Relaxed point defects in Ti6GaC (R-3)

Each is one defect in a periodic cell, named by the atoms that it adds and removes. Nearby atoms may have rearranged, and its site needn't be the most stable one. Unless it was free, the lattice is the bulk crystal's, which may come from another functional.

One interstitial C atom (C9Ga8Ti48, net moment 0.8 μB), relaxed in r2SCAN with the lattice free:
65
Lattice="7.8008 -4.4547 -4.69 -7.8384 -4.5103 -4.6991 0.0293 9.0567 -4.7817" pbc="T T T"
Ga -0.012 0.082 -14.154
Ti 0.368 -1.63 -11.777
Ti -1.644 0.586 -11.798
Ti 1.263 1.237 -11.813
C 0.006 0.052 -10.644
Ti -0.357 1.775 -9.558
Ti -1.281 -1.088 -9.462
Ti 1.652 -0.431 -9.468
Ti -3.534 0.622 -9.458
Ti 2.313 2.784 -9.491
Ti -2.623 3.476 -9.461
Ti 5.192 3.481 -9.453
Ti 0.328 -6.142 -9.391
Ti -1.687 -3.938 -9.405
Ti 1.221 -3.273 -9.408
Ti 4.325 0.602 -9.444
Ti -5.548 2.818 -9.434
C -3.897 2.296 -8.297
C 3.938 2.3 -8.297
C -0.042 -4.449 -8.239
Ga -0.002 -0.018 -7.157
Ti 0.459 2.942 -7.169
Ti -1.306 -5.634 -7.086
Ti 1.604 -4.973 -7.073
Ti -0.419 -2.77 -7.075
Ti -5.606 -1.745 -7.067
Ti -2.758 -1.08 -7.131
Ti 5.163 -1.06 -7.069
Ga 7.803 0.058 -7.078
Ti -5.156 1.113 -7.106
Ti 2.737 1.1 -7.108
Ti -2.25 1.828 -7.144
Ti 5.571 1.807 -7.112
Ti -4.256 3.977 -7.136
Ti 3.571 3.997 -7.145
Ti -1.596 5.062 -7.134
Ti 1.332 5.73 -7.087
Ga -3.875 6.786 -7.142
Ga -3.932 -6.729 -7.042
Ti -3.569 -3.916 -7.043
Ti 4.26 -3.915 -7.027
Ti 2.248 -1.703 -7.04
C -3.948 -2.237 -5.895
C 3.893 -2.219 -5.886
C -0.558 1.613 -5.937
C 0.036 4.556 -5.948
Ti 1.156 1.166 -4.775
Ga 3.876 2.295 -4.757
Ti -1.143 3.299 -4.785
Ti -0.348 6.214 -4.765
Ga -0.01 -4.499 -4.718
Ti -5.199 -3.413 -4.726
Ti 2.644 -3.41 -4.711
Ti -2.3 -2.732 -4.718
Ti 5.533 -2.735 -4.723
Ti -4.345 -0.575 -4.733
Ti 3.522 -0.549 -4.711
Ti -1.636 0.395 -4.688
Ga -3.891 2.239 -4.732
Ti 1.688 4.11 -4.747
Ti 0.373 -1.738 -4.646
C 0.017 -0.019 -3.506
Ti -1.25 -1.192 -2.333
Ti 1.646 -0.502 -2.333
Ti -0.403 1.652 -2.333
